Relaxed structures from a DFT study of Si in place of Al at the 180° domain wall on (11-20) in wurtzite AlN

They can include metastable forms and reference structures, such as a clean host or a free molecule. Learned potentials proposed many of the starting structures, and made any amorphous part.

The defect with the wall at one place (Al119N120Si, charge +1), relaxed in r2SCAN+rVV10:
240
Lattice="9.9454 0 0 0 10.7515 0 -0.0003 2.6871 23.3518" pbc="T T T"
N 2.795 2.966 0.817
Al 4.711 2.978 0.821
N 7.768 2.965 0.818
Al 9.684 2.977 0.821
N 0.309 4.742 0.817
Al 2.224 4.73 0.821
N 5.282 4.742 0.817
Al 7.197 4.73 0.821
N 2.795 8.341 0.817
N 7.768 8.341 0.816
Al 4.711 8.354 0.82
Al 9.684 8.353 0.821
N 0.309 10.118 0.82
Al 2.224 10.105 0.822
N 5.282 10.118 0.818
Al 7.198 10.105 0.822
Al 4.698 0.272 2.343
Al 9.67 0.272 2.347
Al 2.211 2.06 2.343
Al 7.184 2.059 2.344
Al 4.698 5.648 2.342
Al 9.67 5.648 2.343
Al 2.211 7.435 2.343
Al 7.184 7.435 2.342
N 2.806 0.273 2.353
N 7.78 0.273 2.352
N 0.32 2.058 2.352
N 5.293 2.058 2.351
N 2.807 5.649 2.351
N 7.78 5.649 2.351
N 0.32 7.435 2.352
N 5.293 7.434 2.35
N 2.803 2.957 3.902
Al 4.701 2.958 3.898
N 7.776 2.957 3.904
Al 9.673 2.958 3.899
Al 2.215 4.75 3.899
Al 7.187 4.749 3.899
N 0.317 4.751 3.904
N 5.289 4.75 3.901
N 2.802 8.333 3.903
Al 4.701 8.334 3.898
N 7.775 8.333 3.902
Al 9.673 8.334 3.901
N 0.316 10.127 3.911
Al 2.214 10.125 3.9
N 5.289 10.127 3.903
Al 7.187 10.125 3.9
Al 2.215 2.064 5.448
Al 4.702 5.645 5.448
Al 2.215 7.439 5.449
Al 7.186 7.437 5.448
Al 4.7 11.021 5.448
N 0.316 2.062 5.459
N 5.289 2.061 5.455
Al 7.188 2.062 5.45
N 2.803 5.647 5.455
N 7.776 5.646 5.456
Al 9.674 5.647 5.45
N 0.317 7.44 5.461
N 5.289 7.438 5.455
N 2.8 11.022 5.46
N 7.777 11.021 5.46
Al 9.674 11.021 5.458
N 2.803 2.959 7.008
Al 4.702 2.96 6.998
N 7.775 2.957 7.013
Al 9.671 2.964 6.997
N 0.317 4.756 7.014
Al 2.215 4.752 6.999
N 5.289 4.751 7.008
Al 7.187 4.751 7
N 2.801 8.334 7.012
Al 4.699 8.332 6.999
N 7.772 8.332 7.01
Al 9.668 8.332 7.003
N 0.314 10.126 7.037
Al 2.213 10.123 7.001
N 5.285 10.126 7.01
Al 7.183 10.123 6.998
N 0.321 2.055 8.556
Al 2.211 2.065 8.55
N 5.292 2.057 8.56
Al 7.182 2.06 8.559
Al 4.698 5.645 8.557
N 7.781 5.648 8.561
N 2.804 5.652 8.561
Al 9.67 5.651 8.564
Al 2.211 7.436 8.558
N 5.289 7.433 8.559
Al 7.181 7.432 8.556
N 0.318 7.451 8.574
N 2.797 11.027 8.567
Al 4.694 11.025 8.552
N 7.775 11.023 8.563
Al 9.656 11.04 8.562
N 2.784 2.961 10.091
Al 4.702 2.975 10.076
N 7.788 2.958 10.101
Al 9.69 2.967 10.068
N 0.308 4.728 10.095
Al 2.225 4.731 10.08
N 5.283 4.732 10.087
Al 7.199 4.726 10.082
N 2.782 8.349 10.097
Al 4.705 8.348 10.078
N 7.767 8.347 10.088
Al 9.672 8.354 10.096
Al 2.24 10.106 10.077
N 5.258 10.117 10.089
Al 7.173 10.099 10.071
N 0.289 10.171 10.184
N 9.815 1.94 11.71
N 4.794 2.04 11.717
Al 7.852 2.021 11.715
Al 2.894 2.064 11.728
Al 0.41 5.661 11.72
N 2.324 5.653 11.718
Al 5.382 5.661 11.72
N 7.297 5.652 11.716
Al 2.9 7.412 11.726
N 4.811 7.427 11.714
Al 7.861 7.413 11.72
N 9.781 7.427 11.716
Si 0.448 11.041 11.718
N 2.23 11.046 11.744
Al 5.385 11.039 11.72
N 7.284 11.023 11.704
N 9.809 10.176 13.142
N 2.309 2.96 13.249
Al 5.397 2.956 13.243
N 7.296 2.95 13.233
Al 2.911 4.75 13.247
N 4.802 4.739 13.245
Al 7.878 4.744 13.24
N 9.771 4.726 13.233
Al 0.433 8.327 13.228
N 2.313 8.342 13.245
Al 5.396 8.334 13.241
N 7.295 8.347 13.242
N 4.788 10.124 13.236
Al 7.87 10.129 13.222
Al 0.428 2.951 13.256
Al 2.91 10.116 13.269
Al 2.914 2.064 14.808
N 4.81 2.06 14.793
Al 7.877 2.061 14.802
N 9.775 2.061 14.791
Al 0.418 5.646 14.794
N 2.315 5.646 14.792
Al 5.395 5.644 14.8
N 7.294 5.644 14.789
Al 2.91 7.434 14.805
N 4.807 7.438 14.79
Al 7.877 7.437 14.8
N 9.777 7.452 14.777
Al 0.43 11.039 14.802
N 2.317 11.023 14.795
Al 5.397 11.021 14.799
N 7.303 11.014 14.778
N 2.317 2.958 16.346
N 7.291 2.957 16.342
N 4.804 4.75 16.345
N 9.776 4.753 16.34
Al 0.423 8.331 16.348
N 2.319 8.334 16.345
N 7.291 8.332 16.343
N 4.807 10.125 16.341
Al 7.877 10.121 16.347
N 9.777 10.124 16.32
Al 0.42 2.962 16.354
Al 5.393 2.959 16.354
Al 2.906 4.752 16.353
Al 7.878 4.75 16.351
Al 5.393 8.331 16.352
Al 2.91 10.124 16.357
Al 2.906 2.062 17.906
N 4.804 2.061 17.897
Al 7.878 2.062 17.904
N 9.776 2.061 17.894
Al 0.419 5.646 17.903
N 2.317 5.646 17.898
Al 5.392 5.645 17.905
N 7.29 5.645 17.897
Al 2.906 7.437 17.906
N 4.804 7.437 17.897
Al 7.878 7.437 17.904
N 9.776 7.439 17.892
Al 0.418 11.02 17.897
N 2.316 11.021 17.895
Al 5.393 11.021 17.903
N 7.293 11.02 17.891
N 9.776 4.75 19.449
N 4.804 10.126 19.449
N 9.776 10.126 19.444
Al 0.419 2.957 19.454
N 2.317 2.956 19.452
Al 5.392 2.958 19.455
N 7.29 2.956 19.45
Al 2.906 4.749 19.455
N 4.803 4.75 19.451
Al 7.878 4.748 19.454
Al 0.42 8.333 19.452
N 2.317 8.332 19.451
Al 5.392 8.333 19.454
N 7.29 8.332 19.45
Al 2.906 10.124 19.454
Al 7.878 10.124 19.452
Al 0.422 5.647 21.01
N 2.313 5.648 21.003
Al 5.395 5.647 21.011
N 7.286 5.648 21.002
Al 2.909 7.434 21.01
N 4.8 7.434 21.002
Al 7.881 7.434 21.01
N 9.772 7.434 21
Al 0.422 11.023 21.007
N 2.313 11.024 21.001
Al 5.395 11.023 21.009
N 7.287 11.024 21
Al 2.909 12.81 21.011
N 4.8 12.809 21.003
Al 7.881 12.81 21.01
N 9.772 12.809 21.002
Al 0.409 2.976 22.533
N 2.324 2.964 22.537
Al 5.382 2.977 22.532
N 7.298 2.964 22.536
Al 2.895 4.729 22.532
N 4.811 4.741 22.536
Al 7.868 4.729 22.532
N 9.784 4.741 22.536
N 2.324 8.341 22.536
N 7.298 8.341 22.536
Al 0.409 8.353 22.531
Al 5.382 8.353 22.532
Al 2.895 10.105 22.532
N 4.811 10.117 22.535
Al 7.868 10.105 22.531
N 9.784 10.117 22.534

The defect with the wall at one place (Al119N120Si, charge +1), relaxed in r2SCAN+rVV10:
240
Lattice="9.9454 0 0 0 10.7515 0 -0.0003 2.6871 23.3518" pbc="T T T"
N 2.802 2.965 0.82
Al 4.718 2.978 0.823
N 7.776 2.965 0.819
Al 9.691 2.977 0.823
N 0.316 4.742 0.819
Al 2.232 4.729 0.823
N 5.289 4.742 0.819
Al 7.205 4.73 0.823
N 2.802 8.341 0.819
N 7.776 8.341 0.818
Al 4.718 8.354 0.823
Al 9.691 8.353 0.822
N 0.316 10.118 0.821
Al 2.232 10.105 0.824
N 5.289 10.118 0.82
Al 7.205 10.105 0.823
Al 4.705 0.272 2.345
Al 9.678 0.272 2.348
Al 2.218 2.059 2.345
Al 7.191 2.059 2.344
Al 4.705 5.648 2.344
Al 9.677 5.648 2.345
Al 2.218 7.435 2.345
Al 7.191 7.435 2.344
N 2.813 0.273 2.355
N 7.787 0.273 2.353
N 0.327 2.058 2.354
N 5.3 2.058 2.353
N 2.813 5.649 2.353
N 7.787 5.649 2.352
N 0.327 7.434 2.354
N 5.3 7.434 2.352
N 2.809 2.956 3.905
Al 4.708 2.958 3.9
N 7.783 2.957 3.904
Al 9.681 2.958 3.901
Al 2.222 4.749 3.901
Al 7.194 4.749 3.9
N 0.323 4.75 3.905
N 5.296 4.75 3.903
N 2.809 8.332 3.904
Al 4.708 8.334 3.9
N 7.783 8.333 3.903
Al 9.68 8.334 3.902
N 0.324 10.126 3.911
Al 2.222 10.124 3.903
N 5.296 10.126 3.906
Al 7.194 10.125 3.901
Al 7.194 2.062 5.449
Al 4.708 5.645 5.45
Al 7.194 7.437 5.449
N 0.323 2.061 5.461
Al 2.222 2.062 5.451
N 5.296 2.061 5.457
N 2.81 5.645 5.458
N 7.783 5.646 5.457
Al 9.681 5.646 5.451
N 0.323 7.439 5.462
Al 2.222 7.437 5.45
N 5.296 7.437 5.457
N 2.807 11.02 5.463
Al 4.706 11.021 5.451
N 7.784 11.021 5.459
Al 9.681 11.021 5.458
N 2.809 2.957 7.012
Al 4.707 2.959 7.001
N 7.782 2.958 7.009
Al 9.68 2.962 7.001
N 5.296 4.75 7.01
N 0.324 4.753 7.015
Al 2.222 4.751 7.004
Al 7.194 4.752 7.002
N 2.809 8.332 7.011
Al 4.707 8.331 7.003
N 7.781 8.334 7.01
Al 9.677 8.331 7.007
N 0.323 10.124 7.034
Al 2.223 10.122 7.008
N 5.292 10.125 7.014
Al 7.19 10.124 6.998
Al 7.185 2.065 8.547
N 0.325 2.061 8.564
Al 2.223 2.061 8.553
N 5.29 2.06 8.562
N 2.806 5.644 8.566
Al 4.705 5.644 8.554
N 7.785 5.646 8.563
Al 9.682 5.646 8.561
Al 2.223 7.437 8.555
N 5.293 7.438 8.565
Al 7.19 7.435 8.55
N 0.323 7.452 8.578
N 2.797 11.014 8.576
Al 4.703 11.021 8.556
N 7.783 11.023 8.56
Al 9.67 11.039 8.553
N 2.804 2.95 10.121
Al 4.702 2.956 10.112
N 7.791 2.961 10.106
Al 9.671 2.951 10.098
N 0.329 4.726 10.122
Al 2.221 4.744 10.115
N 5.298 4.739 10.11
Al 7.188 4.75 10.108
N 2.805 8.347 10.112
Al 4.704 8.335 10.114
N 7.787 8.342 10.11
Al 9.667 8.326 10.127
Al 2.229 10.129 10.133
N 5.312 10.124 10.119
Al 7.19 10.116 10.086
N 0.291 10.176 10.212
N 0.285 1.94 11.645
Al 2.248 2.021 11.64
N 5.306 2.041 11.638
Al 7.206 2.064 11.627
N 2.803 5.652 11.639
Al 4.718 5.66 11.635
N 7.776 5.654 11.637
Al 9.69 5.661 11.635
N 0.319 7.427 11.639
Al 2.239 7.413 11.635
N 5.288 7.427 11.641
Al 7.2 7.412 11.629
Al 4.715 11.039 11.636
N 7.87 11.047 11.611
Si 9.652 11.041 11.636
N 2.816 11.022 11.651
N 9.809 10.171 13.171
Al 0.41 2.967 13.288
N 2.313 2.958 13.254
Al 5.398 2.975 13.279
N 7.316 2.961 13.265
Al 2.901 4.726 13.273
N 4.817 4.732 13.268
Al 7.875 4.731 13.275
N 9.792 4.728 13.26
N 2.333 8.347 13.267
Al 5.394 8.348 13.277
N 7.318 8.349 13.258
Al 0.428 8.355 13.259
Al 2.926 10.099 13.284
N 4.842 10.117 13.266
Al 7.859 10.106 13.277
Al 2.918 2.06 14.796
N 4.808 2.057 14.796
Al 7.889 2.065 14.805
N 9.779 2.055 14.8
N 2.319 5.648 14.794
Al 5.402 5.645 14.798
Al 0.43 5.651 14.791
N 7.295 5.652 14.794
Al 2.919 7.432 14.799
N 4.81 7.432 14.796
Al 7.889 7.436 14.797
N 9.781 7.451 14.781
Al 0.444 11.04 14.793
N 2.325 11.022 14.792
Al 5.406 11.025 14.803
N 7.303 11.027 14.789
N 2.325 2.957 16.342
N 7.297 2.959 16.347
N 4.811 4.751 16.347
N 9.783 4.756 16.341
N 2.328 8.332 16.345
N 7.299 8.333 16.343
N 4.815 10.126 16.346
N 9.786 10.126 16.319
Al 0.429 2.964 16.359
Al 5.398 2.96 16.358
Al 2.913 4.75 16.355
Al 7.885 4.752 16.356
Al 0.432 8.333 16.352
Al 5.401 8.332 16.356
Al 2.917 10.122 16.357
Al 7.887 10.123 16.354
Al 2.912 2.062 17.905
N 4.811 2.061 17.9
Al 7.885 2.064 17.907
N 9.783 2.062 17.896
Al 0.426 5.647 17.905
N 2.324 5.645 17.899
Al 5.398 5.645 17.907
N 7.297 5.646 17.9
Al 2.913 7.437 17.907
N 4.811 7.437 17.9
Al 7.885 7.438 17.905
N 9.783 7.44 17.894
Al 0.426 11.021 17.897
N 2.323 11.021 17.896
Al 5.4 11.021 17.907
N 7.3 11.021 17.895
N 9.784 10.126 19.445
Al 0.426 2.958 19.456
N 2.324 2.956 19.452
Al 5.399 2.958 19.457
N 7.297 2.957 19.453
Al 2.913 4.748 19.456
N 4.811 4.75 19.454
Al 7.885 4.749 19.456
N 9.783 4.75 19.451
Al 0.427 8.334 19.454
N 2.325 8.332 19.453
Al 5.399 8.334 19.457
N 7.298 8.333 19.452
Al 2.913 10.124 19.455
N 4.811 10.126 19.452
Al 7.886 10.125 19.454
Al 0.429 5.647 21.012
N 2.32 5.648 21.004
Al 5.402 5.648 21.013
N 7.293 5.649 21.004
Al 2.916 7.434 21.012
N 4.807 7.434 21.004
Al 7.889 7.435 21.012
N 9.78 7.434 21.002
Al 0.429 11.023 21.009
N 2.32 11.024 21.003
Al 5.402 11.023 21.012
N 7.294 11.024 21.002
Al 2.916 12.81 21.012
N 4.807 12.809 21.005
Al 7.889 12.81 21.012
N 9.779 12.809 21.004
Al 0.416 2.977 22.535
N 2.331 2.964 22.538
Al 5.389 2.977 22.535
N 7.304 2.965 22.538
Al 2.902 4.729 22.534
N 4.818 4.741 22.538
Al 7.875 4.729 22.534
N 9.791 4.741 22.538
N 2.332 8.341 22.538
N 7.305 8.341 22.537
Al 0.416 8.353 22.533
Al 5.389 8.353 22.534
Al 2.902 10.105 22.533
N 4.818 10.117 22.537
Al 7.875 10.105 22.533
N 9.791 10.117 22.535

The defect with the wall at one place (Al119N120Si, charge +1), relaxed in r2SCAN+rVV10:
240
Lattice="9.9454 0 0 0 10.7515 0 -0.0003 2.6871 23.3518" pbc="T T T"
N 2.802 2.965 0.819
Al 4.718 2.978 0.823
N 7.775 2.966 0.82
Al 9.691 2.978 0.823
N 0.316 4.742 0.82
Al 2.231 4.73 0.823
N 5.289 4.742 0.819
Al 7.204 4.73 0.823
N 2.802 8.341 0.819
N 7.775 8.341 0.819
Al 4.718 8.354 0.823
Al 9.691 8.353 0.823
N 0.316 10.118 0.822
Al 2.232 10.105 0.824
N 5.289 10.118 0.82
Al 7.204 10.105 0.824
Al 4.705 0.272 2.345
Al 9.677 0.272 2.348
Al 2.218 2.059 2.345
Al 7.191 2.059 2.345
Al 4.705 5.648 2.344
Al 9.677 5.648 2.345
Al 2.218 7.435 2.345
Al 7.191 7.435 2.345
N 2.813 0.273 2.354
N 7.787 0.273 2.354
N 0.327 2.058 2.354
N 5.3 2.058 2.353
N 2.813 5.649 2.353
N 7.786 5.649 2.353
N 0.327 7.435 2.354
N 5.3 7.434 2.352
N 2.81 2.957 3.904
Al 4.708 2.959 3.9
N 7.783 2.957 3.904
Al 9.68 2.958 3.901
Al 2.221 4.749 3.901
Al 7.194 4.75 3.901
N 0.323 4.751 3.905
N 5.296 4.75 3.903
N 2.81 8.333 3.904
Al 4.708 8.334 3.9
N 7.783 8.333 3.904
Al 9.68 8.334 3.902
N 0.323 10.127 3.911
Al 2.222 10.125 3.902
N 5.296 10.127 3.905
Al 7.194 10.125 3.902
Al 7.194 2.063 5.45
Al 4.708 5.646 5.45
Al 7.194 7.438 5.45
N 0.324 2.062 5.46
Al 2.222 2.063 5.45
N 5.296 2.062 5.457
N 2.81 5.646 5.457
N 7.783 5.646 5.457
Al 9.681 5.647 5.451
N 0.324 7.44 5.462
Al 2.222 7.438 5.45
N 5.296 7.438 5.457
N 2.808 11.021 5.462
Al 4.707 11.022 5.451
N 7.784 11.021 5.461
Al 9.682 11.021 5.457
N 2.809 2.958 7.011
Al 4.707 2.96 7
N 7.782 2.958 7.011
Al 9.679 2.963 6.999
N 0.323 4.754 7.014
Al 2.222 4.752 7.003
N 5.296 4.751 7.01
Al 7.194 4.752 7.002
N 2.809 8.333 7.011
Al 4.707 8.332 7.002
N 7.781 8.334 7.012
Al 9.677 8.332 7.006
N 0.323 10.125 7.033
Al 2.223 10.123 7.005
N 5.294 10.126 7.013
Al 7.191 10.124 7
N 0.325 2.061 8.561
Al 2.224 2.064 8.553
N 5.29 2.061 8.561
Al 7.186 2.065 8.55
N 2.806 5.646 8.564
Al 4.706 5.644 8.556
N 7.785 5.647 8.563
Al 9.682 5.646 8.561
Al 2.224 7.439 8.556
N 5.293 7.439 8.564
Al 7.191 7.435 8.554
N 0.323 7.451 8.576
N 2.801 11.018 8.571
Al 4.707 11.021 8.556
N 7.783 11.024 8.564
Al 9.67 11.039 8.553
N 2.801 2.95 10.12
Al 4.707 2.956 10.107
N 7.784 2.953 10.111
Al 9.67 2.952 10.089
N 0.323 4.732 10.121
Al 2.223 4.748 10.109
N 5.293 4.745 10.112
Al 7.19 4.752 10.106
N 2.801 8.344 10.114
Al 4.708 8.334 10.108
N 7.784 8.336 10.115
Al 9.671 8.324 10.121
Al 2.237 10.131 10.118
N 5.312 10.13 10.119
Al 7.199 10.116 10.091
N 0.29 10.181 10.205
N 0.296 1.948 11.66
Al 2.232 2.045 11.663
N 5.317 2.047 11.66
Al 7.198 2.076 11.664
N 2.815 5.649 11.659
Al 4.705 5.645 11.665
N 7.785 5.649 11.659
Al 9.675 5.641 11.665
N 0.331 7.431 11.659
Al 2.223 7.432 11.665
N 5.296 7.434 11.661
Al 7.184 7.431 11.665
N 2.828 11.024 11.659
Al 4.711 11.023 11.664
N 7.892 11.027 11.66
Si 9.668 11.023 11.662
N 0.288 10.174 13.095
N 2.793 2.954 13.182
Al 4.718 2.972 13.188
N 7.781 2.964 13.187
Al 9.685 2.97 13.2
N 0.322 4.722 13.177
Al 2.238 4.726 13.185
N 5.288 4.735 13.19
Al 7.202 4.731 13.187
N 7.786 8.346 13.182
Al 9.689 8.348 13.171
N 2.791 8.351 13.191
Al 4.717 8.354 13.187
Al 2.251 10.114 13.177
N 5.311 10.119 13.179
Al 7.215 10.098 13.2
Al 2.9 2.037 14.83
N 4.814 2.048 14.817
Al 7.873 2.047 14.836
N 9.79 2.056 14.82
Al 0.42 5.664 14.822
N 2.332 5.651 14.814
Al 5.391 5.665 14.829
N 7.309 5.656 14.815
Al 2.904 7.415 14.831
N 4.818 7.43 14.814
Al 7.881 7.418 14.828
N 9.803 7.441 14.803
N 2.312 11.019 14.805
Al 5.399 11.042 14.829
N 7.316 11.031 14.815
Al 0.41 11.056 14.826
N 2.32 2.958 16.347
N 4.807 4.746 16.349
N 9.78 4.75 16.345
Al 5.402 8.334 16.35
N 7.295 8.337 16.346
Al 2.915 10.119 16.349
N 4.806 10.122 16.342
N 9.781 10.12 16.331
Al 0.431 2.965 16.356
Al 5.399 2.961 16.353
N 7.291 2.963 16.35
Al 2.917 4.746 16.351
Al 7.888 4.75 16.352
Al 0.434 8.333 16.352
N 2.322 8.335 16.351
Al 7.889 10.121 16.353
Al 2.913 2.06 17.909
N 4.81 2.061 17.9
Al 7.884 2.062 17.91
N 9.782 2.062 17.897
Al 0.426 5.646 17.908
N 2.324 5.643 17.898
Al 5.399 5.645 17.909
N 7.297 5.645 17.9
Al 2.914 7.435 17.91
N 4.812 7.438 17.898
Al 7.884 7.437 17.909
N 9.783 7.439 17.896
Al 0.426 11.022 17.903
N 2.323 11.019 17.893
Al 5.398 11.021 17.907
N 7.297 11.02 17.897
N 9.783 10.126 19.448
Al 0.425 2.957 19.457
N 2.323 2.955 19.453
Al 5.398 2.957 19.457
N 7.296 2.957 19.454
Al 2.912 4.748 19.456
N 4.81 4.749 19.454
Al 7.885 4.749 19.457
N 9.783 4.75 19.453
Al 0.426 8.333 19.455
N 2.324 8.332 19.453
Al 5.399 8.333 19.456
N 7.297 8.333 19.453
Al 2.912 10.124 19.454
N 4.81 10.126 19.451
Al 7.885 10.125 19.456
Al 0.429 5.647 21.013
N 2.32 5.648 21.005
Al 5.402 5.647 21.013
N 7.293 5.649 21.005
Al 2.915 7.434 21.013
N 4.806 7.434 21.004
Al 7.888 7.435 21.013
N 9.779 7.434 21.004
Al 0.429 11.023 21.011
N 2.32 11.024 21.003
Al 5.402 11.023 21.012
N 7.293 11.024 21.004
Al 2.915 12.81 21.013
N 4.806 12.809 21.005
Al 7.888 12.81 21.014
N 9.779 12.809 21.005
Al 0.416 2.977 22.535
N 2.331 2.964 22.539
Al 5.389 2.977 22.535
N 7.304 2.965 22.539
Al 2.902 4.729 22.534
N 4.818 4.741 22.538
Al 7.875 4.729 22.535
N 9.79 4.741 22.538
N 2.331 8.341 22.538
N 7.304 8.341 22.538
Al 0.416 8.353 22.534
Al 5.389 8.353 22.534
Al 2.902 10.104 22.533
N 4.817 10.117 22.537
Al 7.875 10.105 22.534
N 9.791 10.117 22.537

The defect with the wall at one place (Al119N120Si, charge +1), relaxed in r2SCAN+rVV10:
240
Lattice="9.9454 0 0 0 10.7515 0 -0.0003 2.6871 23.3518" pbc="T T T"
N 2.803 2.965 0.82
Al 4.719 2.978 0.823
N 7.776 2.965 0.82
Al 9.692 2.977 0.823
N 0.317 4.742 0.82
Al 2.232 4.729 0.823
N 5.29 4.742 0.819
Al 7.205 4.729 0.823
N 2.803 8.341 0.819
N 7.776 8.341 0.819
Al 4.719 8.354 0.823
Al 9.692 8.353 0.823
N 0.317 10.118 0.822
Al 2.232 10.105 0.824
N 5.29 10.118 0.82
Al 7.206 10.105 0.824
Al 4.705 0.272 2.345
Al 9.678 0.272 2.348
Al 2.219 2.059 2.345
Al 7.191 2.059 2.345
Al 4.705 5.648 2.344
Al 9.678 5.648 2.345
Al 2.219 7.435 2.345
Al 7.191 7.435 2.344
N 2.814 0.273 2.355
N 7.787 0.273 2.354
N 0.328 2.058 2.354
N 5.3 2.058 2.353
N 2.814 5.649 2.353
N 7.787 5.649 2.353
N 0.328 7.434 2.354
N 5.301 7.434 2.353
N 2.809 2.957 3.904
Al 4.708 2.958 3.9
N 7.783 2.957 3.904
Al 9.68 2.958 3.901
Al 2.221 4.749 3.901
Al 7.194 4.749 3.9
N 0.323 4.751 3.905
N 5.296 4.75 3.903
N 2.809 8.333 3.904
Al 4.708 8.334 3.9
N 7.783 8.333 3.904
Al 9.68 8.334 3.902
N 0.323 10.126 3.911
Al 2.222 10.124 3.902
N 5.296 10.127 3.905
Al 7.194 10.125 3.902
Al 7.193 2.062 5.449
Al 4.707 5.646 5.45
Al 2.221 7.437 5.45
Al 7.193 7.437 5.449
N 0.323 2.061 5.46
Al 2.221 2.062 5.45
N 5.295 2.061 5.457
N 2.809 5.646 5.457
N 7.782 5.646 5.457
Al 9.68 5.647 5.451
N 0.323 7.44 5.462
N 5.295 7.438 5.457
N 2.807 11.021 5.462
Al 4.706 11.022 5.451
N 7.783 11.021 5.461
Al 9.681 11.021 5.457
N 2.807 2.958 7.011
Al 4.705 2.96 7
N 7.781 2.958 7.011
Al 9.678 2.963 6.999
N 0.322 4.754 7.014
Al 2.22 4.751 7.003
N 5.294 4.751 7.01
Al 7.192 4.752 7.002
N 2.808 8.333 7.01
Al 4.706 8.332 7.002
N 7.78 8.334 7.011
Al 9.676 8.332 7.006
N 0.322 10.125 7.033
Al 2.222 10.122 7.005
N 5.292 10.126 7.013
Al 7.189 10.124 7
Al 7.184 2.065 8.549
N 0.323 2.061 8.561
Al 2.222 2.063 8.552
N 5.288 2.061 8.561
N 2.804 5.646 8.564
Al 4.703 5.645 8.555
N 7.782 5.646 8.563
Al 9.68 5.646 8.561
Al 2.222 7.439 8.555
N 5.291 7.439 8.564
Al 7.189 7.435 8.553
N 0.321 7.451 8.576
N 2.799 11.018 8.571
Al 4.706 11.021 8.556
N 7.782 11.023 8.564
Al 9.668 11.039 8.553
Al 9.668 2.95 10.092
N 2.799 2.95 10.12
Al 4.705 2.955 10.109
N 7.782 2.954 10.111
N 0.321 4.73 10.121
Al 2.221 4.748 10.11
N 5.291 4.744 10.111
Al 7.188 4.752 10.107
N 2.799 8.345 10.112
Al 4.705 8.334 10.109
N 7.781 8.336 10.114
Al 9.668 8.323 10.123
Al 2.234 10.132 10.12
N 5.31 10.13 10.12
Al 7.198 10.117 10.093
N 0.288 10.18 10.205
N 0.287 1.952 11.66
Al 2.233 2.047 11.659
N 5.311 2.051 11.661
Al 7.198 2.078 11.659
N 2.806 5.646 11.661
Al 4.704 5.644 11.659
N 7.778 5.644 11.661
Al 9.673 5.639 11.659
N 0.322 7.434 11.66
Al 2.222 7.434 11.659
N 5.288 7.438 11.661
Al 7.183 7.432 11.659
N 2.82 11.02 11.661
Al 4.709 11.021 11.659
N 7.886 11.021 11.66
Si 9.665 11.022 11.658
N 0.292 10.176 13.11
N 2.805 2.953 13.2
Al 4.704 2.958 13.216
N 7.786 2.957 13.209
Al 9.666 2.954 13.234
N 0.326 4.728 13.198
Al 2.22 4.745 13.214
N 5.296 4.741 13.209
Al 7.186 4.749 13.218
N 2.804 8.348 13.206
Al 4.703 8.337 13.215
N 7.786 8.339 13.205
Al 9.666 8.326 13.2
Al 2.23 10.129 13.203
N 5.315 10.127 13.201
Al 7.196 10.114 13.232
Al 2.238 2.042 14.743
Al 7.194 2.044 14.744
N 0.323 2.054 14.737
N 5.282 2.052 14.741
N 2.798 5.652 14.737
Al 4.715 5.665 14.739
N 7.781 5.655 14.735
Al 9.695 5.668 14.733
N 0.319 7.445 14.723
Al 2.237 7.418 14.739
N 5.287 7.431 14.736
Al 7.202 7.415 14.741
N 2.79 11.02 14.732
Al 4.715 11.04 14.738
N 7.781 11.034 14.734
Al 9.683 11.059 14.739
N 9.801 10.118 16.348
Al 0.423 2.982 16.384
N 2.337 2.964 16.369
Al 5.388 2.981 16.385
N 7.306 2.967 16.367
Al 2.905 4.731 16.383
N 4.819 4.744 16.369
Al 7.88 4.731 16.38
N 9.798 4.746 16.364
N 2.334 8.337 16.37
N 7.307 8.342 16.366
Al 0.421 8.351 16.38
Al 5.39 8.353 16.381
Al 2.904 10.1 16.383
N 4.818 10.118 16.365
Al 7.88 10.103 16.38
Al 7.89 2.061 17.903
Al 0.432 5.648 17.904
N 2.322 5.648 17.904
Al 5.405 5.648 17.904
N 7.296 5.649 17.901
Al 2.919 7.433 17.906
N 4.81 7.434 17.902
Al 7.89 7.435 17.903
N 9.781 7.435 17.898
Al 0.433 11.024 17.898
N 2.323 11.024 17.899
Al 5.405 11.023 17.902
N 7.298 11.024 17.897
Al 2.919 12.81 17.906
N 4.81 12.809 17.903
N 9.782 12.809 17.898
N 9.786 10.127 19.446
Al 0.429 2.958 19.458
N 2.326 2.955 19.453
Al 5.402 2.958 19.46
N 7.3 2.955 19.453
Al 2.916 4.747 19.459
Al 7.888 4.748 19.458
N 4.813 4.75 19.453
N 9.786 4.75 19.452
Al 0.429 8.334 19.457
N 2.327 8.332 19.453
Al 5.402 8.334 19.459
N 7.3 8.332 19.452
Al 2.916 10.123 19.458
N 4.814 10.127 19.451
Al 7.888 10.124 19.457
Al 0.431 5.647 21.012
N 2.322 5.648 21.005
Al 5.404 5.647 21.013
N 7.295 5.649 21.005
Al 2.917 7.434 21.013
N 4.808 7.433 21.005
Al 7.89 7.435 21.012
N 9.781 7.434 21.004
Al 0.431 11.023 21.01
N 2.322 11.024 21.004
Al 5.404 11.023 21.012
N 7.295 11.024 21.003
Al 2.917 12.81 21.013
N 4.808 12.809 21.006
Al 7.89 12.81 21.012
N 9.781 12.809 21.005
Al 0.417 2.977 22.535
N 2.333 2.964 22.539
Al 5.39 2.977 22.535
N 7.306 2.964 22.539
Al 2.904 4.729 22.535
N 4.819 4.741 22.539
Al 7.877 4.729 22.534
N 9.792 4.741 22.538
N 2.333 8.34 22.538
N 7.306 8.341 22.538
Al 0.417 8.353 22.534
Al 5.39 8.353 22.534
Al 2.904 10.104 22.534
N 4.819 10.117 22.538
Al 7.877 10.105 22.534
N 9.792 10.117 22.537
